Relaxed structures from a DFT study of the Si-terminated fluorite NiSi2(111) / 8 N atoms per nm² / Si-terminated fluorite NiSi2(111) junction

They can include metastable forms and reference structures, such as a clean host or a free molecule. Learned potentials proposed many of the starting structures, and made any amorphous part.

The stack (N5Ni41Si82), relaxed in r2SCAN under constraints:
128
Lattice="6.5966 0 0 -3.2983 9.5214 0 0 0 40" pbc="T T F"
Si 2.199 0 6.5
Si 5.497 1.904 6.5
Si 2.199 3.809 6.5
Si -1.099 5.713 6.5
Si 2.199 7.617 6.5
Ni 0 0 7.277
Ni 3.298 1.904 7.277
Ni 0 3.809 7.277
Ni 3.298 5.713 7.277
Ni 0 7.617 7.277
Si 4.398 0 8.055
Si 1.099 1.904 8.055
Si 4.398 3.809 8.055
Si 1.099 5.713 8.055
Si -2.199 7.617 8.055
Si 0 0 9.61
Si 3.298 1.904 9.61
Si 0 3.809 9.61
Si 3.298 5.713 9.61
Si 0 7.617 9.61
Ni 4.398 0 10.387
Ni 1.099 1.904 10.387
Ni 4.398 3.809 10.387
Ni 1.099 5.713 10.387
Ni -2.199 7.617 10.387
Si 2.199 0 11.165
Si 5.497 1.904 11.165
Si 2.199 3.809 11.165
Si -1.099 5.713 11.165
Si 2.199 7.617 11.165
Si 4.4 0.002 12.739
Si 1.106 1.887 12.746
Si 4.408 3.81 12.717
Si 1.099 5.724 12.72
Si -2.194 7.622 12.741
Ni 2.21 3.811 13.415
Ni 5.493 1.914 13.487
Ni -1.088 5.715 13.471
Ni 2.19 7.623 13.483
Ni -1.08 9.501 13.508
Si 0.005 0.013 14.267
Si 3.301 1.898 14.312
Si 0.007 3.807 14.252
Si 3.312 5.72 14.256
Si -0.002 7.598 14.384
Si 2.213 3.815 15.701
Si -1.112 5.707 15.876
Si 2.179 7.614 15.892
Si 5.482 1.885 15.959
Si -1.129 9.499 15.988
Ni -0.019 3.806 16.47
Ni 3.282 5.701 16.502
Ni 3.258 9.49 16.485
Ni 3.241 1.929 16.577
Ni -0.012 7.555 16.683
Si 4.373 0.005 17.42
Si 4.319 3.814 17.397
Si -2.24 7.595 17.448
Si 1.307 5.57 17.543
Si 1.28 2.221 17.679
N 0.924 3.919 18.246
N 4.783 0.004 19.121
N 0.794 1.433 19.147
N 4.771 3.998 19.089
Ni 0.236 6.749 19.103
N -2.562 7.99 19.127
Si -0.203 4.512 19.422
Si 3.207 9.495 19.379
Si 4.275 0.071 20.808
Si 1.042 1.918 20.834
Si 4.24 3.824 20.772
Si -2.271 7.604 20.817
Si 1.11 5.86 20.954
Ni -0.049 3.869 21.615
Ni -0.094 7.684 21.65
Ni 6.501 0.037 21.701
Ni 3.209 1.962 21.668
Ni 3.238 5.751 21.72
Si 2.106 0.053 22.343
Si 5.411 1.97 22.317
Si 2.13 3.861 22.386
Si -1.166 5.754 22.378
Si 2.125 7.688 22.392
Si 3.216 1.957 23.928
Si -0.075 3.857 23.925
Si -0.086 7.673 23.934
Si 6.514 0.057 23.962
Si 3.216 5.76 23.97
Ni 2.117 0.051 24.746
Ni 5.415 1.968 24.733
Ni -1.174 5.759 24.748
Ni 2.109 3.859 24.763
Ni 2.108 7.668 24.757
Si 4.312 0.059 25.497
Si 1.014 1.954 25.502
Si 4.313 3.858 25.503
Si 1.016 5.763 25.511
Si -2.279 7.668 25.499
Si 2.112 0.049 27.064
Si 5.41 1.953 27.064
Si 2.112 3.857 27.064
Si -1.187 5.762 27.064
Si 2.112 7.666 27.064
Ni 4.31 0.049 27.842
Ni 1.012 1.953 27.842
Ni 4.31 3.857 27.842
Ni 1.012 5.762 27.842
Ni -2.286 7.666 27.842
Si 6.509 0.049 28.619
Si 3.211 1.953 28.619
Si -0.087 3.857 28.619
Si 3.211 5.762 28.619
Si -0.087 7.666 28.619
Si 4.31 0.049 30.174
Si 1.012 1.953 30.174
Si 4.31 3.857 30.174
Si 1.012 5.762 30.174
Si -2.286 7.666 30.174
Ni 6.509 0.049 30.951
Ni 3.211 1.953 30.951
Ni -0.087 3.857 30.951
Ni 3.211 5.762 30.951
Ni -0.087 7.666 30.951
Si 2.112 0.049 31.729
Si 5.41 1.953 31.729
Si 2.112 3.857 31.729
Si -1.187 5.762 31.729
Si 2.112 7.666 31.729

The stack (N5Ni41Si82), relaxed in r2SCAN under constraints:
128
Lattice="6.5966 0 0 -3.2983 9.5214 0 0 0 40" pbc="T T F"
Si 2.199 0 6.5
Si 5.497 1.904 6.5
Si 2.199 3.809 6.5
Si -1.099 5.713 6.5
Si 2.199 7.617 6.5
Ni 0 0 7.277
Ni 3.298 1.904 7.277
Ni 0 3.809 7.277
Ni 3.298 5.713 7.277
Ni 0 7.617 7.277
Si 4.398 0 8.055
Si 1.099 1.904 8.055
Si 4.398 3.809 8.055
Si 1.099 5.713 8.055
Si -2.199 7.617 8.055
Si 0 0 9.61
Si 3.298 1.904 9.61
Si 0 3.809 9.61
Si 3.298 5.713 9.61
Si 0 7.617 9.61
Ni 4.398 0 10.387
Ni 1.099 1.904 10.387
Ni 4.398 3.809 10.387
Ni 1.099 5.713 10.387
Ni -2.199 7.617 10.387
Si 2.199 0 11.165
Si 5.497 1.904 11.165
Si 2.199 3.809 11.165
Si -1.099 5.713 11.165
Si 2.199 7.617 11.165
Si 4.379 0.01 12.734
Si 1.109 1.907 12.727
Si 4.422 3.806 12.736
Si 1.122 5.726 12.729
Si -2.194 7.627 12.715
Ni 2.172 -0.001 13.516
Ni 5.51 1.883 13.51
Ni 2.228 3.817 13.452
Ni -1.083 5.737 13.454
Ni 2.213 7.644 13.46
Si 0.031 3.829 14.172
Si 3.293 1.918 14.281
Si 3.321 5.713 14.259
Si 0.019 7.617 14.271
Si 3.295 9.52 14.375
Si 2.238 7.633 15.782
Si 5.485 1.829 15.925
Si 2.193 3.836 15.924
Si -1.004 5.666 15.877
Si -1.129 9.501 15.903
Ni -0.023 3.708 16.357
Ni 3.285 1.888 16.523
Ni 3.352 5.72 16.49
Ni 0.072 7.619 16.528
Ni 3.271 9.449 16.768
Si 1.108 1.937 17.35
Si 4.429 3.815 17.338
Si -2.051 7.481 17.322
Si 4.291 0.081 17.43
Si 1.482 6.16 17.708
N 0.887 2.312 19.024
N 4.891 3.778 19.018
N 0.88 5.167 19.01
N 1.95 7.348 19.014
N -1.908 7.821 19.045
Ni 0.12 8.127 19.034
Si 3.042 8.761 19.036
Si 0 3.768 19.394
Si 1.509 6.174 20.306
Si 4.276 0.041 20.662
Si 1.108 1.849 20.697
Si 4.35 3.761 20.698
Si -2.068 7.433 20.76
Ni 3.251 9.407 21.315
Ni 3.255 1.846 21.549
Ni 0.06 7.563 21.541
Ni -0.071 3.629 21.639
Ni 3.329 5.661 21.567
Si 5.45 1.768 22.22
Si 2.146 3.783 22.18
Si -1.026 5.601 22.195
Si -1.145 9.435 22.185
Si 2.219 7.573 22.297
Si 3.259 9.45 23.714
Si 3.258 1.846 23.799
Si 3.288 5.631 23.807
Si -0.012 7.532 23.803
Si -0.022 3.72 23.858
Ni 5.463 1.789 24.609
Ni 2.183 3.737 24.627
Ni -1.116 5.646 24.618
Ni 2.182 7.561 24.617
Ni -1.159 9.439 24.562
Si 4.382 3.724 25.348
Si 1.07 1.827 25.358
Si 1.084 5.641 25.351
Si -2.225 7.538 25.367
Si 1.043 9.44 25.36
Si 5.462 1.82 26.92
Si 2.163 3.724 26.92
Si -1.135 5.629 26.92
Si 2.163 7.533 26.92
Si -1.135 9.437 26.92
Ni 1.064 1.82 27.698
Ni 4.362 3.724 27.698
Ni 1.064 5.629 27.698
Ni -2.234 7.533 27.698
Ni 1.064 9.437 27.698
Si 3.263 1.82 28.475
Si -0.035 3.724 28.475
Si 3.263 5.629 28.475
Si -0.035 7.533 28.475
Si 3.263 9.437 28.475
Si 1.064 1.82 30.03
Si 4.362 3.724 30.03
Si 1.064 5.629 30.03
Si -2.234 7.533 30.03
Si 1.064 9.437 30.03
Ni 3.263 1.82 30.807
Ni -0.035 3.724 30.807
Ni 3.263 5.629 30.807
Ni -0.035 7.533 30.807
Ni 3.263 9.437 30.807
Si 5.462 1.82 31.585
Si 2.163 3.724 31.585
Si -1.135 5.629 31.585
Si 2.163 7.533 31.585
Si -1.135 9.437 31.585

The stack (N5Ni41Si82), relaxed in r2SCAN under constraints:
128
Lattice="6.5966 0 0 -3.2983 9.5214 0 0 0 40" pbc="T T F"
Si 2.199 0 6.5
Si 5.497 1.904 6.5
Si 2.199 3.809 6.5
Si -1.099 5.713 6.5
Si 2.199 7.617 6.5
Ni 0 0 7.277
Ni 3.298 1.904 7.277
Ni 0 3.809 7.277
Ni 3.298 5.713 7.277
Ni 0 7.617 7.277
Si 4.398 0 8.055
Si 1.099 1.904 8.055
Si 4.398 3.809 8.055
Si 1.099 5.713 8.055
Si -2.199 7.617 8.055
Si 0 0 9.61
Si 3.298 1.904 9.61
Si 0 3.809 9.61
Si 3.298 5.713 9.61
Si 0 7.617 9.61
Ni 4.398 0 10.387
Ni 1.099 1.904 10.387
Ni 4.398 3.809 10.387
Ni 1.099 5.713 10.387
Ni -2.199 7.617 10.387
Si 2.199 0 11.165
Si 5.497 1.904 11.165
Si 2.199 3.809 11.165
Si -1.099 5.713 11.165
Si 2.199 7.617 11.165
Si 4.405 0.011 12.731
Si 1.096 1.909 12.721
Si 4.392 3.809 12.736
Si 1.1 5.711 12.727
Si -2.182 7.603 12.742
Ni 2.207 0.007 13.447
Ni 2.205 7.624 13.449
Ni 5.503 1.922 13.489
Ni 2.178 3.805 13.47
Ni -1.081 5.683 13.509
Si 0.01 0.005 14.234
Si 3.301 1.912 14.28
Si 3.293 5.709 14.251
Si 0.007 7.62 14.264
Si 0.012 3.79 14.378
Si 2.215 0.003 15.837
Si 2.208 7.625 15.849
Si 5.505 1.915 15.907
Si 2.194 3.819 15.878
Si -1.065 5.668 15.945
Ni 0.026 -0.001 16.477
Ni 3.307 1.921 16.526
Ni 3.291 5.702 16.477
Ni 0.005 7.632 16.502
Ni 0.045 3.761 16.733
Si -2.189 7.534 17.337
Si 4.359 0.016 17.383
Si 1.209 1.866 17.43
Si 4.321 3.826 17.428
Si 1.147 5.811 17.417
Si 3.322 9.416 18.726
N 4.948 0.078 19.044
N -2.606 7.837 19.007
N 1.047 1.254 19.112
N 4.729 4.005 19.121
Si -0.115 4.078 19.106
N 0.813 5.568 19.117
Ni 2.175 0.105 20.53
Si 4.404 0.093 20.697
Si -2.291 7.638 20.724
Si 1.002 2.028 20.75
Si 4.258 3.943 20.806
Si 1.08 5.908 20.809
Ni -0.044 3.898 21.535
Ni 3.207 2.068 21.693
Ni 3.227 5.834 21.712
Ni -0.062 7.727 21.696
Ni 6.529 0.118 21.777
Si 5.408 2.016 22.291
Si 2.119 3.948 22.34
Si -1.154 5.81 22.275
Si 2.139 7.749 22.336
Si 2.114 0.134 22.639
Si -0.065 3.909 23.865
Si -0.062 7.727 23.947
Si 6.522 0.111 24.006
Si 3.228 2.025 23.951
Si 3.225 5.827 23.95
Ni 5.424 2.034 24.742
Ni -1.154 5.806 24.727
Ni 2.112 3.918 24.756
Ni 2.126 7.729 24.78
Ni 2.131 0.114 24.861
Si 4.34 0.119 25.523
Si 1.014 2.035 25.523
Si 4.323 3.929 25.501
Si 1.029 5.819 25.508
Si -2.267 7.703 25.511
Si 2.127 0.113 27.081
Si 5.425 2.017 27.081
Si 2.127 3.921 27.081
Si -1.171 5.826 27.081
Si 2.127 7.73 27.081
Ni 4.326 0.113 27.859
Ni 1.027 2.017 27.859
Ni 4.326 3.921 27.859
Ni 1.027 5.826 27.859
Ni -2.271 7.73 27.859
Si 6.525 0.113 28.636
Si 3.226 2.017 28.636
Si -0.072 3.921 28.636
Si 3.226 5.826 28.636
Si -0.072 7.73 28.636
Si 4.326 0.113 30.191
Si 1.027 2.017 30.191
Si 4.326 3.921 30.191
Si 1.027 5.826 30.191
Si -2.271 7.73 30.191
Ni 6.525 0.113 30.968
Ni 3.226 2.017 30.968
Ni -0.072 3.921 30.968
Ni 3.226 5.826 30.968
Ni -0.072 7.73 30.968
Si 2.127 0.113 31.746
Si 5.425 2.017 31.746
Si 2.127 3.921 31.746
Si -1.171 5.826 31.746
Si 2.127 7.73 31.746

The stack (N5Ni41Si82), relaxed in r2SCAN under constraints:
128
Lattice="6.5966 0 0 -3.2983 9.5214 0 0 0 40" pbc="T T F"
Si 2.199 0 6.5
Si 5.497 1.904 6.5
Si 2.199 3.809 6.5
Si -1.099 5.713 6.5
Si 2.199 7.617 6.5
Ni 0 0 7.277
Ni 3.298 1.904 7.277
Ni 0 3.809 7.277
Ni 3.298 5.713 7.277
Ni 0 7.617 7.277
Si 4.398 0 8.055
Si 1.099 1.904 8.055
Si 4.398 3.809 8.055
Si 1.099 5.713 8.055
Si -2.199 7.617 8.055
Si 0 0 9.61
Si 3.298 1.904 9.61
Si 0 3.809 9.61
Si 3.298 5.713 9.61
Si 0 7.617 9.61
Ni 4.398 0 10.387
Ni 1.099 1.904 10.387
Ni 4.398 3.809 10.387
Ni 1.099 5.713 10.387
Ni -2.199 7.617 10.387
Si 2.199 0 11.165
Si 5.497 1.904 11.165
Si 2.199 3.809 11.165
Si -1.099 5.713 11.165
Si 2.199 7.617 11.165
Si 1.114 1.906 12.745
Si 4.4 3.811 12.716
Si 1.099 5.718 12.722
Si -2.203 7.63 12.722
Si 1.113 9.512 12.748
Ni -1.118 5.728 13.419
Ni 5.505 1.913 13.479
Ni 2.216 3.832 13.466
Ni 2.208 7.59 13.509
Ni -1.084 9.516 13.487
Si 3.296 9.517 14.215
Si 3.303 1.911 14.294
Si -0.002 3.832 14.255
Si 0.018 7.612 14.323
Si 3.314 5.716 14.393
Si -1.065 5.739 15.702
Si 2.207 3.837 15.803
Si 5.456 1.963 15.945
Si -1.138 9.512 15.919
Si 2.195 7.541 16.009
Ni 3.252 9.499 16.402
Ni 3.238 1.9 16.545
Ni 0.051 3.901 16.487
Ni -0.042 7.654 16.583
Ni 3.384 5.648 16.729
Si 0.997 1.878 17.292
Si 4.384 0.028 17.371
Si -2.149 7.603 17.52
Si 1.425 5.192 17.995
Si 3.462 3.521 18.056
Si -1.129 5.192 18.11
N 0.74 1.605 19.001
N 2.049 3.89 18.994
Ni 0.191 6.78 18.973
N 4.816 0.075 19.058
N 4.771 3.958 19.122
N -2.525 8.218 19.101
Si 6.52 0.165 19.473
Si 1.408 2.754 20.154
Si 4.277 0.153 20.741
Si 4.467 3.918 20.837
Si 1.096 5.856 20.828
Si -2.254 7.718 20.77
Ni 3.236 2.065 21.571
Ni -0.076 7.749 21.562
Ni 6.452 0.037 21.705
Ni 0.056 3.934 21.673
Ni 3.295 5.834 21.677
Si 2.082 0.167 22.212
Si 5.489 2.023 22.229
Si -1.101 5.811 22.297
Si 2.111 7.69 22.33
Si 2.212 3.949 22.36
Si 3.259 2.018 23.833
Si -0.065 7.761 23.839
Si 6.544 0.122 23.922
Si -0.031 3.919 23.909
Si 3.258 5.843 23.915
Ni 2.156 0.125 24.693
Ni 5.44 2.033 24.704
Ni 2.17 3.932 24.723
Ni -1.139 5.844 24.699
Ni 2.126 7.728 24.715
Si 4.342 0.127 25.439
Si 1.055 2.025 25.425
Si 4.36 3.932 25.441
Si 1.046 5.83 25.449
Si -2.249 7.748 25.434
Si 2.145 0.121 27.008
Si 5.443 2.025 27.008
Si 2.145 3.93 27.008
Si -1.154 5.834 27.008
Si 2.145 7.738 27.008
Ni 4.344 0.121 27.785
Ni 1.045 2.025 27.785
Ni 4.344 3.93 27.785
Ni 1.045 5.834 27.785
Ni -2.253 7.738 27.785
Si 6.542 0.121 28.562
Si 3.244 2.025 28.562
Si -0.054 3.93 28.562
Si 3.244 5.834 28.562
Si -0.054 7.738 28.562
Si 4.344 0.121 30.117
Si 1.045 2.025 30.117
Si 4.344 3.93 30.117
Si 1.045 5.834 30.117
Si -2.253 7.738 30.117
Ni 6.542 0.121 30.895
Ni 3.244 2.025 30.895
Ni -0.054 3.93 30.895
Ni 3.244 5.834 30.895
Ni -0.054 7.738 30.895
Si 2.145 0.121 31.672
Si 5.443 2.025 31.672
Si 2.145 3.93 31.672
Si -1.154 5.834 31.672
Si 2.145 7.738 31.672

The stack (N5Ni41Si82), relaxed in r2SCAN under constraints:
128
Lattice="6.5966 0 0 -3.2983 9.5214 0 0 0 40" pbc="T T F"
Si 2.199 0 6.5
Si 5.497 1.904 6.5
Si 2.199 3.809 6.5
Si -1.099 5.713 6.5
Si 2.199 7.617 6.5
Ni 0 0 7.277
Ni 3.298 1.904 7.277
Ni 0 3.809 7.277
Ni 3.298 5.713 7.277
Ni 0 7.617 7.277
Si 4.398 0 8.055
Si 1.099 1.904 8.055
Si 4.398 3.809 8.055
Si 1.099 5.713 8.055
Si -2.199 7.617 8.055
Si 0 0 9.61
Si 3.298 1.904 9.61
Si 0 3.809 9.61
Si 3.298 5.713 9.61
Si 0 7.617 9.61
Ni 4.398 0 10.387
Ni 1.099 1.904 10.387
Ni 4.398 3.809 10.387
Ni 1.099 5.713 10.387
Ni -2.199 7.617 10.387
Si 2.199 0 11.165
Si 5.497 1.904 11.165
Si 2.199 3.809 11.165
Si -1.099 5.713 11.165
Si 2.199 7.617 11.165
Si 4.414 0.022 12.725
Si 1.09 1.905 12.722
Si 4.397 3.807 12.745
Si 1.106 5.704 12.729
Si -2.195 7.607 12.723
Ni -1.092 9.514 13.404
Ni 5.51 1.924 13.52
Ni 2.172 3.781 13.516
Ni -1.074 5.707 13.48
Ni 2.197 7.641 13.473
Si 3.301 5.716 14.169
Si 0.017 0.01 14.256
Si 3.311 1.888 14.285
Si 0.007 7.62 14.288
Si -0.018 3.812 14.392
Si 2.235 0.001 15.67
Si 2.153 3.766 15.924
Si -1.13 5.713 15.878
Si 2.199 7.663 15.885
Si 5.511 1.9 15.993
Ni 3.247 5.683 16.362
Ni 0.056 0.007 16.488
Ni 3.32 1.864 16.539
Ni -0.008 7.614 16.554
Ni -0.058 3.873 16.754
Si 1.119 5.791 17.341
Si -2.221 7.498 17.333
Si 1.141 1.934 17.395
Si 4.303 3.836 17.399
Si 1.141 9.459 17.588
Ni -1.16 9.466 17.924
N 3.819 7.185 18.967
N 1.166 2.407 19.073
N 3.988 4.235 19.068
N 1.444 5.511 19.115
N 1.953 9.39 19.127
Si 0.4 3.916 19.195
Si -2.992 8.857 19.428
Si 3.206 5.698 19.518
Si 1.925 1.131 19.985
Si 4.365 3.766 20.741
Si 1.274 9.498 20.749
Si 1.086 5.817 20.927
Ni 3.413 1.833 21.543
Ni -0.072 3.932 21.477
Ni 0.223 0.021 21.595
Ni 3.253 5.62 21.721
Ni 0.161 7.686 21.701
Si 5.642 1.903 22.183
Si 2.156 3.675 22.224
Si 2.4 7.67 22.232
Si -1.138 5.835 22.278
Si -0.991 9.5 22.387
Si 0.095 0.024 23.847
Si 3.363 1.891 23.802
Si 0.016 3.822 23.764
Si 3.339 5.697 23.928
Si 0.04 7.622 23.909
Ni 5.546 1.916 24.639
Ni 2.218 3.775 24.646
Ni 2.264 0.013 24.728
Ni -1.049 5.71 24.692
Ni 2.255 7.643 24.662
Si 4.462 0.02 25.42
Si 1.133 1.906 25.421
Si 4.436 3.801 25.404
Si 1.151 5.706 25.407
Si -2.148 7.625 25.412
Si 2.245 0.004 26.979
Si 5.543 1.908 26.979
Si 2.245 3.812 26.979
Si -1.054 5.717 26.979
Si 2.245 7.621 26.979
Ni 4.444 0.004 27.756
Ni 1.145 1.908 27.756
Ni 4.444 3.812 27.756
Ni 1.145 5.717 27.756
Ni -2.153 7.621 27.756
Si 0.046 0.004 28.534
Si 3.344 1.908 28.534
Si 0.046 3.812 28.534
Si 3.344 5.717 28.534
Si 0.046 7.621 28.534
Si 4.444 0.004 30.089
Si 1.145 1.908 30.089
Si 4.444 3.812 30.089
Si 1.145 5.717 30.089
Si -2.153 7.621 30.089
Ni 0.046 0.004 30.866
Ni 3.344 1.908 30.866
Ni 0.046 3.812 30.866
Ni 3.344 5.717 30.866
Ni 0.046 7.621 30.866
Si 2.245 0.004 31.643
Si 5.543 1.908 31.643
Si 2.245 3.812 31.643
Si -1.054 5.717 31.643
Si 2.245 7.621 31.643

The stack (N5Ni42Si84), relaxed in r2SCAN under constraints:
131
Lattice="6.5966 0 0 -3.2983 9.5214 0 0 0 40" pbc="T T F"
Si 2.199 0 6.5
Si 5.497 1.904 6.5
Si 2.199 3.809 6.5
Si -1.099 5.713 6.5
Si 2.199 7.617 6.5
Ni 0 0 7.277
Ni 3.298 1.904 7.277
Ni 0 3.809 7.277
Ni 3.298 5.713 7.277
Ni 0 7.617 7.277
Si 4.398 0 8.055
Si 1.099 1.904 8.055
Si 4.398 3.809 8.055
Si 1.099 5.713 8.055
Si -2.199 7.617 8.055
Si 0 0 9.61
Si 3.298 1.904 9.61
Si 0 3.809 9.61
Si 3.298 5.713 9.61
Si 0 7.617 9.61
Ni 4.398 0 10.387
Ni 1.099 1.904 10.387
Ni 4.398 3.809 10.387
Ni 1.099 5.713 10.387
Ni -2.199 7.617 10.387
Si 2.199 0 11.165
Si 5.497 1.904 11.165
Si 2.199 3.809 11.165
Si -1.099 5.713 11.165
Si 2.199 7.617 11.165
Si 4.411 -0.001 12.726
Si 1.103 1.908 12.733
Si 4.403 3.814 12.74
Si 1.092 5.708 12.718
Si -2.201 7.615 12.717
Ni -1.09 9.512 13.444
Ni 5.508 1.904 13.506
Ni 2.191 3.817 13.478
Ni -1.1 5.736 13.496
Ni 2.197 7.596 13.461
Si 3.284 1.903 14.225
Si 0.004 3.819 14.326
Si 3.291 5.691 14.311
Si 0.011 7.648 14.297
Si -3.271 9.5 14.273
Si 2.202 0.052 15.848
Si -1.094 5.766 15.848
Si 2.231 7.553 15.815
Si 5.63 1.913 15.919
Si 2.162 3.762 15.918
Ni 3.384 1.895 16.41
Ni 3.351 9.366 16.524
Ni -0.039 3.926 16.605
Ni 3.308 5.682 16.58
Ni 0.07 7.697 16.551
Si 4.469 0.074 17.265
Si -2.07 7.532 17.327
Si 4.297 3.734 17.383
Si 1.096 5.837 17.394
Si 0.142 0.295 18.696
Si 0.204 3.274 18.692
N 4.972 0.744 18.935
N 0.972 1.734 19.012
Ni 0.195 7.286 19.129
Si 4.598 2.52 19.575
N 1.341 3.985 19.821
Si -2.04 7.191 19.769
Si 1.706 5.665 19.87
N 3.445 5.857 20.04
N -2.825 8.736 19.989
Si 0.695 9.314 20.124
Si 1.84 2.379 20.358
Ni 3.576 1.621 21.433
Si 0.287 7.148 21.422
Si 3.66 5.429 21.734
Si -2.981 9.163 21.67
Ni 4.774 3.541 22.329
Ni 1.39 9.061 22.313
Ni 1.283 1.583 22.417
Ni 1.465 5.424 22.402
Ni -1.795 7.31 22.446
Si 5.675 1.551 22.911
Si 2.563 3.398 22.989
Si -0.768 9.293 23.029
Si -0.707 5.361 23.055
Si 2.562 7.294 23.069
Si 1.422 1.587 24.638
Si 4.763 3.472 24.58
Si 1.447 5.358 24.642
Si 1.438 9.192 24.589
Si -1.807 7.292 24.671
Ni 5.816 1.562 25.405
Ni 2.578 3.478 25.409
Ni -0.744 5.371 25.444
Ni 2.567 7.286 25.409
Ni -0.738 9.204 25.429
Si 3.649 1.58 26.176
Si 0.352 3.457 26.15
Si 3.661 5.375 26.167
Si 0.362 7.288 26.164
Si -2.946 9.202 26.158
Si 5.854 1.571 27.726
Si 2.556 3.475 27.726
Si -0.742 5.38 27.726
Si 2.556 7.284 27.726
Si -0.742 9.188 27.726
Ni 3.655 1.571 28.504
Ni 0.357 3.475 28.504
Ni 3.655 5.38 28.504
Ni 0.357 7.284 28.504
Ni -2.941 9.188 28.504
Si 1.457 1.571 29.281
Si 4.755 3.475 29.281
Si 1.457 5.38 29.281
Si -1.842 7.284 29.281
Si 1.457 9.188 29.281
Si 3.655 1.571 30.836
Si 0.357 3.475 30.836
Si 3.655 5.38 30.836
Si 0.357 7.284 30.836
Si -2.941 9.188 30.836
Ni 1.457 1.571 31.613
Ni 4.755 3.475 31.613
Ni 1.457 5.38 31.613
Ni -1.842 7.284 31.613
Ni 1.457 9.188 31.613
Si 5.854 1.571 32.391
Si 2.556 3.475 32.391
Si -0.742 5.38 32.391
Si 2.556 7.284 32.391
Si -0.742 9.188 32.391

The stack (N5Ni43Si86), relaxed in r2SCAN under constraints:
134
Lattice="6.5966 0 0 -3.2983 9.5214 0 0 0 40" pbc="T T F"
Si 2.199 0 6.5
Si 5.497 1.904 6.5
Si 2.199 3.809 6.5
Si -1.099 5.713 6.5
Si 2.199 7.617 6.5
Ni 0 0 7.277
Ni 3.298 1.904 7.277
Ni 0 3.809 7.277
Ni 3.298 5.713 7.277
Ni 0 7.617 7.277
Si 4.398 0 8.055
Si 1.099 1.904 8.055
Si 4.398 3.809 8.055
Si 1.099 5.713 8.055
Si -2.199 7.617 8.055
Si 0 0 9.61
Si 3.298 1.904 9.61
Si 0 3.809 9.61
Si 3.298 5.713 9.61
Si 0 7.617 9.61
Ni 4.398 0 10.387
Ni 1.099 1.904 10.387
Ni 4.398 3.809 10.387
Ni 1.099 5.713 10.387
Ni -2.199 7.617 10.387
Si 2.199 0 11.165
Si 5.497 1.904 11.165
Si 2.199 3.809 11.165
Si -1.099 5.713 11.165
Si 2.199 7.617 11.165
Si 4.395 0.014 12.73
Si 1.107 1.917 12.727
Si 4.411 3.804 12.723
Si 1.112 5.702 12.731
Si -2.207 7.619 12.708
Ni 2.178 -0.001 13.47
Ni 5.508 1.909 13.502
Ni 2.233 3.802 13.496
Ni -1.104 5.717 13.454
Ni 2.203 7.625 13.478
Si -0.009 7.61 14.238
Si 6.586 0.021 14.331
Si 3.313 1.887 14.34
Si 0.024 3.824 14.282
Si 3.312 5.712 14.333
Si -1.116 5.704 15.814
Si 2.208 7.658 15.816
Si -1.143 9.505 15.82
Si 5.494 1.992 15.908
Si 2.369 3.813 15.921
Ni 0.134 3.92 16.509
Ni -0.03 7.636 16.457
Ni 6.573 0.035 16.612
Ni 3.31 1.745 16.629
Ni 3.315 5.815 16.636
Si 1.132 1.974 17.303
Si 1.105 5.88 17.323
Si -2.124 7.651 17.438
Si 1.13 9.332 17.499
Si -0.649 3.942 18.552
Si 3.653 2.133 18.815
Si 3.669 5.137 18.765
Ni 0.136 7.538 18.959
Ni -3.044 8.925 19.102
N 5.294 2.475 19.202
N 2.916 3.638 19.202
Si 0.117 1.549 19.43
N 0.368 4.528 19.845
Si 2.148 7.483 20.064
Si -0.98 9.115 20.105
N 3.133 1.157 20.194
Si -0.704 5.799 20.214
N 3.022 5.991 20.163
Si 1.716 3.713 20.436
Ni 1.354 1.7 21.284
Si 3.369 9.276 21.445
Si 0.144 7.552 21.726
Si 3.605 1.686 21.843
Si 3.373 5.599 21.835
Ni -1.029 5.725 22.493
Ni 5.717 1.629 22.584
Ni 2.421 3.659 22.582
Ni 2.242 7.533 22.56
Ni -1.036 9.317 22.581
Si 4.693 3.671 23.135
Si 1.17 5.506 23.252
Si -2.179 7.506 23.327
Si 1.186 9.398 23.337
Si 1.219 1.832 23.477
Si 5.624 1.782 24.843
Si 2.33 3.689 24.843
Si -1.003 5.602 24.797
Si 2.275 7.491 24.845
Si -1.021 9.387 24.861
Ni 4.529 3.69 25.624
Ni 1.201 5.589 25.64
Ni 1.221 1.774 25.723
Ni -2.126 7.49 25.676
Ni 1.18 9.403 25.669
Si 3.42 1.801 26.434
Si 0.111 3.696 26.419
Si 3.404 5.576 26.42
Si 0.085 7.48 26.42
Si -3.215 9.395 26.436
Si 1.194 1.786 27.986
Si 4.493 3.69 27.986
Si 1.194 5.594 27.986
Si -2.104 7.499 27.986
Si 1.194 9.403 27.986
Ni 3.393 1.786 28.763
Ni 0.095 3.69 28.763
Ni 3.393 5.594 28.763
Ni 0.095 7.499 28.763
Ni -3.203 9.403 28.763
Si 5.592 1.786 29.54
Si 2.294 3.69 29.54
Si -1.005 5.594 29.54
Si 2.294 7.499 29.54
Si -1.005 9.403 29.54
Si 3.393 1.786 31.095
Si 0.095 3.69 31.095
Si 3.393 5.594 31.095
Si 0.095 7.499 31.095
Si -3.203 9.403 31.095
Ni 5.592 1.786 31.873
Ni 2.294 3.69 31.873
Ni -1.005 5.594 31.873
Ni 2.294 7.499 31.873
Ni -1.005 9.403 31.873
Si 1.194 1.786 32.65
Si 4.493 3.69 32.65
Si 1.194 5.594 32.65
Si -2.104 7.499 32.65
Si 1.194 9.403 32.65
